Relaxed structures: amorphous SiO2/HfO2 with an oxide layer of 75% Ga and 25% Sr

Each slab has the added oxide between SiO2 below and HfO2 above. Learned potentials melted, quenched and relaxed it. DFT then relaxed only its middle, for up to 12 steps.

A slab (Ga6Hf24O107Si24Sr2), relaxed in r2SCAN:
163
Lattice="10.5 0 0 0 10.5 0 0 0 29" pbc="T T F"
O 4.412 6.795 5.397
O 7.144 5.593 5.498
O 6.762 8.245 5.537
O 9.366 8.758 5.545
O 7.743 0.365 5.731
O 1.712 7.989 5.728
O 1.966 5.513 5.933
Si 6.051 6.814 5.912
O 9.973 4.476 5.98
Si 2.872 6.86 6.118
Si 7.913 9.271 6.126
O 7.751 3.126 6.276
Si 8.308 4.665 6.302
O 5.55 1.588 6.407
Si 0.274 8.526 6.365
Si 7.18 1.645 6.606
Si 0.908 4.649 6.839
O 0.64 10.018 6.856
O 3.124 0.401 6.958
O 1.903 3.441 7.362
Si 4.538 0.977 7.525
O 5.881 6.712 7.524
O 10.245 7.582 7.565
O 8.402 5.485 7.699
O 3.268 7.054 7.696
Si 1.796 0.036 7.828
O 7.734 9.245 7.775
O 4.245 4.676 7.9
O 7.498 1.3 8.184
O 0.429 5.288 8.272
Si 4.544 6.226 8.282
Si 3.195 3.532 8.374
Si 9.655 6.299 8.35
O 5.365 10.351 8.375
O 4.045 2.17 8.483
O 1.057 1.199 8.722
Si 6.973 10.341 8.733
O 2.264 9.379 8.873
O 9.272 6.955 9.729
O 2.391 3.374 9.809
O 4.451 6.326 9.896
Si 1.607 1.961 10.06
O 7.221 10.163 10.27
Si 2.428 9.692 10.518
O 2.687 0.846 10.61
O 7.788 5.142 10.831
O 4.956 3.988 11.04
Si 8.547 6.508 11.092
Sr 5.151 1.639 11.191
O 0.444 2.198 11.156
O 0.958 9.399 11.17
Si 4.345 5.505 11.345
O 3.63 9.077 11.405
O 7.582 7.772 11.508
Si 7.523 9.365 11.677
Ga 6.562 4.529 12.012
O 2.873 5.449 12.016
O 9.774 6.386 12.136
O 8.986 9.883 12.129
O 5.477 6.024 12.385
O 6.941 2.675 12.527
Si 0.037 9.655 12.477
O 6.328 9.933 12.569
Si 0.379 2.095 12.781
Ga 4.565 9.636 12.953
O 3.792 0.833 13.129
O 0.55 0.524 13.207
O 9.504 2.69 13.339
O 1.643 2.894 13.441
Ga 2.14 4.787 13.534
O 0.233 8.422 13.52
O 7.756 4.71 13.644
Si 10.151 6.824 13.639
Si 7.981 3.098 13.697
O 0.949 6.009 14.148
O 8.894 6.838 14.601
O 4.631 8.904 14.613
Hf 3.227 1.858 14.699
Ga 7.176 6.076 14.796
O 3.223 4.128 14.931
O 5.577 5.231 15.144
Sr 2.217 8.599 15.087
O 5.116 1.965 15.162
O 7.667 2.612 15.223
O 7.023 0.108 15.789
O 2.526 0.414 15.764
Si 6.498 1.648 15.845
Si 4.142 5.213 15.834
Ga 6.005 8.981 15.816
O 3.3 6.61 15.964
O 6.912 7.408 16.031
O 4.114 4.684 17.39
O 1.14 8.52 17.432
O 6.467 1.986 17.465
O 9.125 5.296 17.556
O 8.954 1.815 17.695
O 1.299 1.985 17.711
O 3.755 1.975 17.691
O 8.866 8.825 17.667
O 3.61 8.918 17.654
O 6.257 9.132 17.678
O 1.585 5.205 17.815
O 6.671 5.251 17.762
Hf 2.629 0.288 17.886
Hf 7.87 6.994 17.943
Hf 2.534 7.065 17.896
Hf 7.891 0.054 18.048
Hf 7.986 3.628 18.037
Ga 2.616 3.521 18.245
Hf 10.446 8.773 19.098
Hf 10.468 1.824 19.168
Hf 5.158 1.889 19.211
Hf 5.242 5.219 19.171
Hf 0.054 5.305 19.151
O 4.097 6.929 19.178
Hf 5.034 8.834 19.2
O 9.368 0.035 19.43
O 4.082 0.153 19.409
O 9.368 7.028 19.37
O 1.362 0.014 19.496
O 9.358 3.612 19.461
O 6.635 0.214 19.624
O 6.646 3.497 19.609
O 4.067 3.603 19.611
O 1.371 7.111 19.624
O 6.604 7.162 19.561
O 1.343 3.55 19.693
O 0.223 1.833 21.277
O 5.469 1.834 21.301
O 0.221 5.332 21.277
O 5.468 5.333 21.3
O 0.221 8.832 21.277
O 5.468 8.833 21.301
O 2.751 1.826 21.486
O 7.996 1.835 21.484
O 2.749 5.328 21.483
O 7.995 5.333 21.485
O 2.75 8.829 21.486
O 7.993 8.834 21.487
Hf 1.636 0.077 21.765
Hf 6.88 0.084 21.782
Hf 1.636 3.577 21.762
Hf 6.88 3.583 21.783
Hf 1.635 7.078 21.762
Hf 6.88 7.082 21.782
Hf 4.216 1.827 22.884
Hf 9.473 1.832 22.864
Hf 4.215 5.327 22.882
Hf 9.473 5.331 22.864
Hf 4.216 8.827 22.884
Hf 9.472 8.832 22.864
O 0.263 0.082 23.232
O 0.266 3.579 23.233
O 0.265 7.083 23.231
O 3.067 0.077 23.305
O 5.511 0.081 23.256
O 8.325 0.085 23.299
O 3.068 3.577 23.3
O 5.511 3.581 23.258
O 8.326 3.584 23.3
O 3.068 7.077 23.3
O 5.511 7.079 23.257
O 8.326 7.082 23.299

A slab (Ga6Hf24O107Si24Sr2), relaxed in r2SCAN:
163
Lattice="10.5 0 0 0 10.5 0 0 0 29" pbc="T T F"
O 4.008 6.889 5.413
O 1.86 5.415 5.54
O 0.987 2.714 5.551
O 1.375 8.033 5.597
O 0.278 0.039 5.744
O 5.607 4.732 5.784
O 6.736 7.254 5.798
Si 2.464 6.873 6.01
O 9.162 8.438 5.951
O 5.872 1.86 6.134
Si 5.41 6.345 6.107
Si 0.933 4.253 6.173
O 9.908 4.815 6.278
Si 0.179 8.973 6.25
Si 1.073 1.298 6.403
O 6.916 9.828 6.397
O 2.594 0.757 6.624
Si 6.163 3.413 6.601
O 7.766 3.491 6.619
Si 7.649 8.38 6.589
Si 6.219 0.589 7.131
Si 8.824 4.387 7.419
O 2.664 7.051 7.63
O 1.383 4.031 7.702
O 5.21 6.527 7.706
O 4.829 0.07 7.827
O 0.377 8.959 7.849
O 0.527 1.597 7.933
Si 3.307 0.58 8.079
O 5.564 3.476 8.101
O 8.032 5.595 8.099
O 7.292 1.156 8.243
O 7.77 8.082 8.199
Si 3.836 6.4 8.557
O 3.392 2.081 8.701
Si 0.557 3.048 8.681
O 9.531 3.603 8.659
O 3.46 4.846 8.68
Si 4.21 3.451 8.965
O 2.446 10.055 9.041
Si 7.941 6.785 9.142
Si 1.062 9.207 9.262
Si 7.241 1.198 9.899
O 9.316 6.919 9.937
O 4.182 7.199 9.918
O 1.361 7.779 9.96
O 6.726 6.397 10.138
O 1.096 2.998 10.231
O 10.48 9.919 10.18
O 6.457 10.271 10.378
O 6.301 2.29 10.496
O 8.727 1.177 10.604
O 4.202 3.523 10.598
Si 0.209 6.944 10.74
O 0.757 5.443 10.877
Si 5.417 6.894 10.941
Si 9.57 0.008 11.377
Sr 4.464 1.207 11.539
Si 1.065 4.017 11.527
O 5.957 8.149 11.779
Si 6.745 9.57 11.822
O 4.764 5.778 11.925
O 8.365 9.503 11.94
Si 4.126 4.303 12.019
O 10.458 7.633 12.147
O 2.51 4.128 12.318
O 0.105 0.308 12.569
O 10.428 3.592 12.611
O 5.967 10.426 12.974
O 4.975 3.464 13.126
O 3.022 10.156 13.487
Ga 9.678 7.227 13.692
Si 9.695 3.957 14.033
Hf 1.086 9.926 14.146
O 9.622 5.526 14.236
O 6.661 5.812 14.229
O 8.156 3.225 14.258
Ga 6.335 4.035 14.291
O 8.1 8.1 14.3
Ga 4.668 9.813 14.255
O 5.251 8.101 14.392
Si 6.618 7.336 14.726
O 0.406 8.146 14.688
O 9.767 0.187 15.063
O 10.426 3.181 15.275
Ga 8.685 9.287 15.748
O 4.847 0.371 15.779
Hf 8.925 1.849 15.823
O 5.628 3.43 15.892
O 1.74 10.04 16.031
Ga 4.4 2.077 16.175
O 7.517 0.144 16.29
O 6.851 7.58 16.3
Sr 0.881 7.206 16.944
O 2.703 2.231 17.071
Ga 1.486 0.691 17.321
O 9.519 8.79 17.303
O 7.962 2.663 17.354
O 2.248 5.194 17.408
O 10.422 1.753 17.498
O 10.115 5.14 17.568
O 4.666 8.833 17.667
Hf 1.017 3.729 17.776
O 4.866 5.372 17.765
Hf 6.095 10.38 17.773
O 5.249 1.858 17.905
Hf 5.94 7.124 17.975
Hf 6.308 3.803 18.121
O 7.335 5.652 18.211
O 7.026 8.62 18.747
O 2.408 0.203 18.859
O 7.632 0.44 19.007
O 2.347 7.318 18.986
Hf 3.362 5.456 19.103
Hf 8.919 1.93 19.187
Hf 9.008 5.293 19.206
Hf 8.915 9.084 19.188
Hf 3.656 1.926 19.254
O 2.356 3.553 19.345
Hf 3.469 8.916 19.279
O 7.671 3.578 19.606
O 10.264 3.609 19.599
O 9.752 7.183 19.633
O 4.839 0.123 19.694
O 10.084 0.191 19.713
O 4.893 3.642 19.671
O 4.785 7.149 19.733
O 3.679 1.901 21.346
O 8.929 1.905 21.335
O 3.678 5.401 21.346
O 8.932 5.407 21.332
O 3.675 8.909 21.347
O 8.929 8.915 21.332
O 0.96 1.906 21.538
O 6.207 1.903 21.54
O 0.961 5.403 21.534
O 6.207 5.406 21.532
O 0.958 8.907 21.539
O 6.204 8.906 21.534
Hf 5.09 0.154 21.829
Hf 10.344 0.158 21.82
Hf 5.093 3.654 21.826
Hf 10.346 3.654 21.817
Hf 5.092 7.155 21.827
Hf 10.348 7.155 21.816
Hf 2.43 1.902 22.932
Hf 7.684 1.904 22.923
Hf 2.429 5.4 22.93
Hf 7.683 5.406 22.917
Hf 2.428 8.904 22.933
Hf 7.681 8.906 22.919
O 3.726 0.153 23.308
O 8.978 0.158 23.295
O 3.727 3.65 23.302
O 6.537 3.658 23.348
O 8.977 3.656 23.288
O 1.285 7.152 23.348
O 3.727 7.153 23.303
O 6.538 7.157 23.346
O 8.979 7.158 23.285
O 1.282 0.156 23.353
O 6.536 0.153 23.352
O 1.282 3.655 23.354

A slab (Ga6Hf24O107Si24Sr2), relaxed in r2SCAN:
163
Lattice="10.5 0 0 0 10.5 0 0 0 29" pbc="T T F"
O 7.545 0.778 5.372
O 10.329 0.141 5.489
O 1.851 8.677 5.6
O 4.796 1.503 5.716
O 2.401 5.958 5.818
O 2.276 0.732 5.866
O 6.737 3.185 5.884
Si 8.825 0.057 6.101
Si 6.364 1.635 6.129
O 4.416 7.71 6.101
O 8.548 8.969 6.096
Si 1.202 10.078 6.194
O 6.147 5.694 6.296
Si 2.773 7.508 6.254
O 2.776 3.269 6.376
Si 3.366 1.736 6.483
O 0.393 4.509 6.832
Si 2.027 4.667 6.786
Si 6.69 4.343 6.997
O 9.346 6.672 7.037
Si 5.548 6.995 7.058
Si 8.456 7.984 7.362
O 8.212 4.478 7.54
O 8.913 0.657 7.633
Si 9.656 5.201 7.648
O 6.854 7.806 7.57
O 6.475 1.238 7.712
O 0.888 9.844 7.784
O 2.497 7.604 7.853
O 3.584 1.217 7.999
O 5.593 3.934 8.139
O 2.55 5.073 8.274
O 4.798 6.534 8.418
Si 7.773 1.135 8.695
O 9.142 8.653 8.666
Si 3.217 6.475 8.764
Si 0.05 9.358 9.086
O 10.115 5.268 9.195
O 7.652 2.596 9.417
Si 3.788 1.269 9.65
Si 6.146 3.333 9.596
O 0.905 8.23 9.825
O 7.532 0.059 9.894
O 5.081 2.196 10.018
Sr 6.185 8.386 10.239
O 10.069 10.438 10.181
O 2.503 1.966 10.332
O 3.061 6.807 10.31
O 4.031 10.254 10.254
O 6.307 4.602 10.561
O 0.528 3.602 10.837
Si 10.337 5.038 10.787
Si 1.71 7.464 10.99
Si 8.696 10.155 11.054
O 8.322 8.652 11.427
Si 1.57 2.557 11.534
O 0.765 6.236 11.467
O 8.997 5.248 11.627
Ga 3.585 9.601 11.974
Ga 7.337 4.643 12.064
O 2.152 8.469 12.129
O 0.741 1.361 12.183
O 8.716 0.623 12.341
O 5.076 8.422 12.328
O 2.346 3.407 12.674
O 7.164 3.062 12.861
O 6.077 0.105 12.972
O 3.364 0.418 13.162
O 7.104 5.886 13.417
Sr 9.246 7.379 13.361
Ga 10.419 0.75 13.637
Si 5.888 9.115 13.58
Hf 7.346 1.398 13.667
Ga 1.596 3.29 14.308
O 7.268 8.632 14.335
O 10.344 9.536 14.257
O 10.345 3.753 14.631
Si 2.92 0.554 14.68
O 9.051 1.376 14.788
O 1.542 1.478 14.765
Si 6.879 5.392 14.947
O 4.949 9.071 14.9
O 5.714 4.249 15.007
O 2.5 9.684 15.416
O 2.504 4.393 15.452
O 4.016 1.357 15.606
O 8.369 5.07 15.568
O 0.5 7.156 15.613
O 6.644 1.029 15.769
Ga 4.245 4.885 15.817
O 6.299 6.548 15.909
Hf 0.77 9.1 15.945
Si 9.568 4.06 16.007
Ga 1.512 5.839 16.314
Hf 6.243 8.471 16.268
O 3.353 6.507 16.397
Si 5.22 0.971 16.606
Hf 8.59 0.928 16.719
O 0.012 0.36 17.014
O 8.755 3.015 17.028
O 0.283 4.498 17.044
O 7.954 9.408 17.151
O 5.057 9.995 17.299
O 4.62 4.571 17.647
O 5.305 1.909 17.899
O 1.49 9.105 17.949
O 5.341 7.623 18.135
O 1.601 6.146 18.319
Hf 3.769 6.328 18.347
O 2.518 2.42 18.612
Hf 1.269 0.713 18.719
O 8.194 1.137 18.711
Hf 1.202 3.983 19.009
O 9.577 7.75 19.004
O 0.031 2.289 19.115
Hf 4.685 3.273 19.12
Hf 8.511 3.095 19.215
Hf 4.635 9.208 19.204
Hf 8.453 9.386 19.153
Hf 1.023 7.875 19.357
O 6.619 3.901 19.512
O 3.183 7.748 19.616
O 9.901 4.635 19.717
O 3.16 4.735 19.722
O 6.52 9.767 19.748
O 3.03 10.413 19.681
O 10.274 10.136 19.751
O 1.31 3.509 21.339
O 4.811 3.508 21.336
O 8.313 3.51 21.334
O 1.303 8.76 21.331
O 4.812 8.758 21.331
O 8.322 8.76 21.331
O 1.31 0.787 21.526
O 4.811 0.784 21.527
O 8.313 0.787 21.523
O 1.308 6.035 21.528
O 4.809 6.033 21.528
O 8.31 6.036 21.523
Hf 3.057 4.919 21.821
Hf 6.561 4.92 21.818
Hf 10.058 4.918 21.819
Hf 3.058 10.173 21.815
Hf 6.563 10.171 21.813
Hf 10.061 10.168 21.817
Hf 1.31 2.253 22.921
Hf 4.811 2.255 22.918
Hf 8.313 2.254 22.917
Hf 1.307 7.507 22.916
Hf 4.81 7.506 22.915
Hf 8.312 7.506 22.914
O 3.06 1.107 23.342
O 6.562 1.106 23.341
O 10.06 1.103 23.344
O 3.061 3.549 23.294
O 6.562 3.548 23.289
O 10.056 3.546 23.293
O 3.059 6.359 23.343
O 6.561 6.358 23.342
O 10.057 6.354 23.344
O 3.056 8.799 23.283
O 6.563 8.799 23.283
O 10.061 8.797 23.294

A slab (Ga6Hf24O107Si24Sr2), relaxed in r2SCAN:
163
Lattice="10.5 0 0 0 10.5 0 0 0 29" pbc="T T F"
O 3.939 5.173 5.479
O 6.318 6.711 5.456
O 8.316 8.392 5.635
O 1.421 1.264 5.71
O 9.181 1.003 5.776
O 1.202 4.577 5.775
O 3.978 0.631 5.911
O 5.67 9.144 5.943
O 0.269 9.429 5.911
O 8.992 4.563 5.973
O 10.44 6.802 5.982
O 6.534 1.057 6.135
Si 5.37 5.598 6.148
Si 6.825 8.054 6.218
Si 0.126 0.5 6.294
O 6.305 4.277 6.304
Si 9.786 8.22 6.341
Si 2.709 4.539 6.367
Si 10.389 5.257 6.455
Si 5.329 0.082 6.585
Si 2.78 1.459 6.579
O 3.137 3.019 6.664
Si 7.97 1.132 6.858
Si 7.769 4.099 6.963
O 8.038 2.604 7.493
O 4.993 6.322 7.548
O 2.613 5.385 7.751
O 7.034 8.044 7.846
O 0.086 0.824 7.906
O 9.595 8.329 7.957
O 8.042 10.459 7.97
O 2.591 0.856 8.08
O 10.423 5.112 8.09
O 5.168 0.045 8.208
O 7.86 4.992 8.312
Si 8.206 8.943 8.535
Si 3.793 6.082 8.592
Si 1.27 0.757 9.007
Si 9.235 4.966 9.182
O 3.318 7.46 9.265
Si 5.016 0.239 9.819
O 4.38 5.161 9.819
O 1.3 9.856 9.799
O 0.909 1.898 10.105
O 9.484 3.656 10.06
O 8.271 8.939 10.103
O 9.076 6.149 10.27
O 6.441 0.725 10.406
O 3.849 1.246 10.415
O 4.637 9.33 10.5
Si 3.736 8.017 10.731
Si 10.089 2.439 10.893
O 8.92 1.326 10.955
O 6.666 5.496 11.191
Si 5.034 5.465 11.304
Si 1.344 9.478 11.373
Si 7.499 0.924 11.615
Si 8.139 5.982 11.606
O 4.645 7.032 11.614
O 2.373 8.269 11.561
Si 8.772 8.885 11.613
O 10.346 9.11 11.863
Si 3.31 1.269 11.962
O 2.007 0.233 12.186
O 8.208 7.505 12.24
O 10.461 2.841 12.428
O 7.856 9.996 12.366
O 4.521 4.519 12.465
O 2.614 2.574 12.561
O 6.918 1.899 12.746
O 8.805 5.053 12.705
O 1.623 5.404 12.764
O 4.528 0.859 12.921
Ga 0.044 4.684 13.134
Ga 2.978 4.394 13.499
Ga 1.138 1.974 13.695
Si 5.738 1.495 13.834
Sr 6.911 8.309 14.226
O 6.575 5.804 14.48
O 6.186 0.233 14.704
O 0.321 0.797 14.745
O 5.364 2.772 14.725
O 1.711 3.396 14.682
O 10.068 4.763 14.923
Ga 8.369 5.489 15.171
O 3.58 5.06 15.261
Hf 5.577 4.561 15.58
O 8.751 7.215 15.572
O 8.363 10.036 16.064
Hf 1.196 4.615 16.219
O 7.581 4.271 16.357
Hf 10.07 0.495 16.54
O 6.396 8.291 16.526
Hf 6.44 10.429 16.704
O 4.472 10.065 16.916
Sr 4.005 7.624 17.17
Hf 8.351 8.117 17.304
O 1.755 3.206 17.456
O 10.124 5.064 17.526
O 1.317 0.606 17.609
O 9.679 2.207 17.562
O 5.106 5.299 17.559
O 10.155 9.133 17.591
O 6.786 1.637 17.654
O 2.154 5.813 17.712
Ga 8.694 3.773 17.817
O 4.2 2.32 18.086
Hf 3.249 0.396 18.246
Hf 3.388 4.16 18.356
O 7.331 9.569 18.53
O 7.814 6.655 18.577
O 2.622 8.961 18.631
O 7.324 3.875 19.098
Hf 5.915 2.299 19.235
Hf 0.743 2.157 19.251
Hf 0.665 5.563 19.27
Hf 6.304 5.685 19.268
Hf 0.794 9.396 19.278
O 5.158 7.499 19.625
Ga 5.967 9.181 19.586
O 5.009 0.355 19.699
O 0.032 7.466 19.717
O 10.091 0.538 19.796
O 10.044 3.907 19.777
O 2.107 4.128 19.804
O 4.873 4.076 19.825
O 2.189 0.826 19.878
O 0.816 2.239 21.433
O 6.067 2.24 21.435
O 0.817 5.748 21.431
O 6.067 5.745 21.434
O 0.818 9.246 21.432
O 6.067 9.246 21.434
O 3.539 2.249 21.628
O 8.789 2.25 21.628
O 3.54 5.748 21.629
O 8.788 5.749 21.627
O 3.539 9.248 21.628
O 8.791 9.247 21.628
Hf 4.655 0.498 21.918
Hf 9.905 0.499 21.916
Hf 4.654 3.999 21.921
Hf 9.902 4 21.917
Hf 4.654 7.5 21.918
Hf 9.905 7.498 21.916
Hf 2.069 2.246 23.017
Hf 7.319 2.246 23.019
Hf 2.068 5.747 23.017
Hf 7.319 5.748 23.019
Hf 2.069 9.247 23.017
Hf 7.321 9.247 23.018
O 0.775 0.498 23.389
O 3.216 0.498 23.441
O 6.027 0.499 23.39
O 8.467 0.497 23.441
O 0.776 4 23.387
O 3.216 3.997 23.445
O 6.026 3.997 23.392
O 8.467 3.999 23.444
O 0.775 7.5 23.389
O 3.216 7.497 23.442
O 6.026 7.502 23.39
O 8.468 7.496 23.443

A slab (Ga6Hf24O107Si24Sr2), relaxed in r2SCAN:
163
Lattice="10.5 0 0 0 10.5 0 0 0 29" pbc="T T F"
O 1.486 5.811 5.412
O 1.448 0.438 5.705
O 2.027 2.975 5.668
O 0.643 8.482 5.768
O 9.312 0.175 6.086
O 3.98 1.221 6.083
Si 1.259 4.335 6.125
O 6.756 0.891 6.248
O 10.128 4.132 6.164
Si 1.515 7.2 6.321
O 5.111 9.277 6.329
Si 0.287 9.986 6.327
Si 2.407 1.551 6.401
O 3.102 7.544 6.534
Si 5.26 0.381 6.654
Si 8.188 0.898 7.06
Si 4.492 8.036 7.212
O 7.865 5.227 7.341
O 8.543 2.497 7.387
Si 9.067 4.085 7.42
O 5.612 6.841 7.408
O 1.867 4.511 7.628
O 0.76 6.857 7.727
O 2.063 1.444 8.031
O 0.387 9.993 7.951
Si 6.961 6.324 8.207
O 5.217 0.581 8.254
O 8.077 10.421 8.406
Si 0.943 5.465 8.548
O 7.754 7.709 8.639
O 10.018 4.666 8.671
O 4.125 8.691 8.669
Si 0.948 0.635 8.952
Si 7.708 9.169 9.345
O 10.376 1.801 9.396
Si 4.861 9.972 9.362
O 6.776 5.361 9.613
O 1.716 5.867 9.892
O 6.218 9.332 9.943
O 1.476 10.486 10.316
O 8.616 3.593 10.524
O 8.647 9.231 10.639
O 3.987 10.4 10.614
Si 9.921 2.657 10.711
O 4.249 6.879 10.785
Si 7.22 4.382 10.873
Si 2.892 6.15 11.019
Si 2.65 0.456 11.33
O 0.643 3.532 11.327
O 2.781 2.052 11.399
O 6.283 3.131 11.396
O 3.073 4.653 11.674
O 9.607 1.509 11.813
Si 2.126 3.406 12.001
O 6.109 0.448 12.086
O 9.996 7.714 12.093
Si 8.731 8.691 12.142
O 7.39 5.289 12.22
O 2.108 7.09 12.153
Sr 5.059 8.681 12.245
Si 6.24 1.932 12.527
O 7.419 7.841 12.654
O 2.496 10.281 12.755
Si 0.732 7.142 12.934
Si 9.109 0.997 13.236
O 8.922 9.895 13.2
Si 7.192 6.367 13.405
O 0.283 5.699 13.484
O 7.734 1.843 13.565
O 2.073 3.312 13.622
O 5.34 2.383 13.825
O 5.752 6.391 14.145
O 0.947 8.191 14.189
Ga 2.461 9.336 14.269
O 10.263 1.303 14.356
O 8.378 6.202 14.507
O 4.116 8.735 14.539
Ga 0.655 2.967 14.641
Si 9.815 5.491 14.788
O 9.69 3.923 14.999
Ga 6.516 1.728 15.158
Sr 4.469 4.235 15.268
O 6.504 0.144 15.943
Hf 4.901 7.451 15.866
O 1.709 9.909 15.884
O 0.052 6.311 15.97
O 3.068 6.553 16.121
Ga 0.305 0.721 16.189
O 1.33 2.266 16.195
O 6.519 3.149 16.226
Hf 0.133 8.283 16.178
O 9.466 9.942 16.259
O 6.773 8.014 16.41
O 5.562 5.744 17.131
Hf 7.559 9.863 17.371
O 9.112 7.807 17.503
O 3.351 4.325 17.607
O 4.209 8.577 17.558
O 8.392 1.392 17.721
O 0.853 4.464 17.707
O 3.541 1.24 17.793
Ga 7.416 3.05 17.84
O 8.326 4.724 17.83
Hf 2.096 6.051 17.822
Hf 7.289 6.594 17.915
O 1.211 8.27 17.892
Hf 2.701 9.939 17.877
O 0.881 0.641 18.127
Hf 2.054 2.777 18.132
O 7.054 8.469 18.802
O 5.889 3.072 18.947
O 5.852 0.004 18.976
Hf 4.747 4.822 19.097
Hf 9.904 4.628 19.194
Hf 9.747 1.289 19.267
Ga 4.831 1.526 19.289
Hf 10.001 7.943 19.298
O 0.633 6.296 19.374
Hf 5.162 8.531 19.375
O 0.588 2.845 19.507
O 3.285 6.268 19.477
O 5.901 6.454 19.483
O 9.121 9.882 19.561
O 3.427 2.918 19.74
O 8.584 2.965 19.726
O 8.651 6.446 19.705
O 3.288 9.722 19.735
O 9.798 1.179 21.339
O 4.555 4.672 21.349
O 9.8 4.676 21.343
O 9.802 8.173 21.344
O 4.551 1.17 21.351
O 4.555 8.164 21.354
O 2.024 1.165 21.535
O 7.27 1.18 21.543
O 2.025 4.664 21.537
O 7.273 4.681 21.548
O 2.029 8.163 21.542
O 7.273 8.176 21.546
Hf 3.141 2.916 21.828
Hf 8.386 2.929 21.828
Hf 3.143 6.413 21.832
Hf 8.388 6.428 21.832
Hf 3.141 9.916 21.834
Hf 8.386 9.928 21.826
Hf 0.551 1.167 22.923
Hf 5.802 1.175 22.937
Hf 0.552 4.665 22.927
Hf 5.802 4.675 22.939
Hf 0.553 8.165 22.928
Hf 5.804 8.172 22.941
O 1.7 2.913 23.35
O 4.508 2.924 23.306
O 9.758 2.924 23.299
O 4.505 6.416 23.314
O 9.756 6.423 23.305
O 4.505 9.922 23.312
O 9.755 9.928 23.297
O 6.951 2.926 23.359
O 1.697 6.412 23.351
O 6.95 6.428 23.365
O 1.696 9.915 23.351
O 6.948 9.926 23.356

A slab (Ga6Hf24O107Si24Sr2), relaxed in r2SCAN:
163
Lattice="10.5 0 0 0 10.5 0 0 0 29" pbc="T T F"
O 1.109 0.936 5.344
O 3.78 10.468 5.265
O 6.567 9.819 5.524
O 9.047 0.356 5.555
O 8.426 7.992 5.682
Si 2.573 0.771 6.025
Si 8.095 9.594 6.056
Si 10.237 1.318 6.179
O 10.096 2.97 6.189
O 6.473 6.124 6.181
Si 5.128 10.182 6.189
O 3.135 2.263 6.363
O 8.878 5.301 6.428
Si 7.968 6.648 6.538
O 5.051 3.951 6.708
O 5.435 1.147 6.871
O 4.681 8.892 7.074
Si 4.541 2.48 7.159
Si 9.962 4.317 7.151
Si 5.628 5.337 7.332
O 0.673 5.413 7.431
O 2.347 10.496 7.46
O 10.433 0.871 7.734
O 8.275 9.634 7.669
O 2.32 7.533 7.849
O 4.578 6.407 7.939
O 7.896 7.128 8.107
Si 3.906 7.888 8.088
Si 0.96 6.769 8.325
O 10.276 7.886 8.312
O 6.603 4.826 8.53
Si 1.273 0.52 8.565
O 9.624 3.639 8.598
Si 8.754 8.41 8.621
O 4.354 2.448 8.766
O 1.847 1.934 9.198
O 4.204 8.587 9.5
Si 3.118 2.707 9.784
O 1.053 6.277 9.869
O 0.983 10.135 9.899
O 2.738 4.274 9.951
Si 9.149 3.306 10.07
Si 6.666 4.939 10.134
O 8.442 8.674 10.132
O 8.327 1.897 10.196
O 8.173 4.518 10.627
Si 2.223 5.579 10.732
O 6.425 6.408 10.745
O 5.617 3.946 10.827
O 3.449 6.615 10.913
Si 3.801 8.204 11.014
O 3.692 2.233 11.245
O 10.362 3.322 11.151
O 2.648 9.209 11.466
Si 7.783 1.328 11.643
Si 8.777 8.915 11.674
Si 1.161 9.917 11.706
O 6.202 1.535 11.752
Si 5.13 2.742 11.806
O 5.163 8.341 11.938
O 10.358 8.877 11.946
O 0.55 0.95 12.048
O 8.08 10.308 12.011
Si 6.338 7.243 12.124
O 1.631 5.283 12.209
Si 10.335 2.312 12.459
O 7.886 7.75 12.452
O 8.683 2.169 12.719
Sr 9.123 5.174 13.197
O 5.137 3.293 13.305
O 6.029 6.264 13.417
O 2.782 7.337 13.47
O 1.678 9.857 13.533
O 0.216 3.156 13.747
Si 1.98 5.969 13.658
Ga 4.798 4.827 14.1
O 0.506 6.162 14.336
Ga 3.172 8.878 14.351
O 2.986 4.971 14.473
O 4.818 8.565 15.101
Ga 0.729 10.011 15.15
Ga 5.869 7.127 15.28
O 10.02 8.673 15.415
O 8.809 4.468 15.578
O 4.231 1.069 15.697
O 7.421 10.155 15.688
O 0.903 1.264 15.792
Hf 10.401 3.186 15.837
O 5.129 5.48 15.751
Ga 0.379 7.116 15.927
O 7.565 7.196 15.983
O 2.436 9.572 15.979
O 1.337 4.263 16.236
O 2.138 7.054 16.485
Hf 5.946 0.621 16.573
Hf 2.647 1.163 16.846
Hf 3.116 5.139 16.793
Ga 8.26 5.672 16.873
O 3.755 3.299 17.072
Hf 8.292 9.03 17.06
O 9.908 6.52 17.415
O 4.862 9.785 17.649
O 6.049 2.294 17.71
Hf 3.205 8.413 17.685
O 9.976 9.77 17.712
O 10.036 2.838 17.768
O 4.311 6.604 17.851
O 7.374 0.086 18.214
O 7.258 5.202 18.304
O 2.29 10.241 18.288
O 7.057 8.046 18.585
O 1.893 4.931 18.671
O 2.515 2.144 18.761
Hf 4.519 2.818 18.9
Sr 7.995 2.724 19.106
O 1.875 7.917 19.062
Hf 5.844 6.407 19.183
Hf 0.828 3.078 19.258
Hf 0.548 6.373 19.258
Hf 0.589 9.787 19.296
Hf 5.987 9.725 19.365
O 4.946 1.032 19.825
O 10.322 1.186 19.823
O 4.898 4.593 19.755
O 10.039 4.62 19.838
O 4.77 8.144 19.832
O 10.007 8.09 19.859
O 0.853 2.859 21.439
O 6.106 2.86 21.445
O 0.857 6.355 21.437
O 6.106 6.361 21.445
O 0.855 9.857 21.439
O 6.109 9.856 21.443
O 3.581 2.862 21.641
O 8.826 2.86 21.633
O 3.579 6.363 21.639
O 8.829 6.363 21.632
O 3.578 9.864 21.641
O 8.83 9.86 21.633
Hf 4.694 1.112 21.932
Hf 9.944 1.112 21.921
Hf 4.695 4.614 21.93
Hf 9.943 4.611 21.919
Hf 4.693 8.114 21.931
Hf 9.945 8.111 21.92
Hf 2.107 2.861 23.025
Hf 7.36 2.859 23.027
Hf 2.107 6.359 23.025
Hf 7.362 6.361 23.026
Hf 2.105 9.86 23.027
Hf 7.363 9.858 23.027
O 0.814 1.111 23.394
O 6.068 1.11 23.402
O 8.51 1.11 23.448
O 0.814 4.612 23.393
O 6.067 4.614 23.402
O 8.508 4.611 23.445
O 0.813 8.111 23.394
O 6.067 8.116 23.401
O 8.51 8.109 23.45
O 3.254 1.112 23.456
O 3.255 4.611 23.453
O 3.253 8.111 23.454
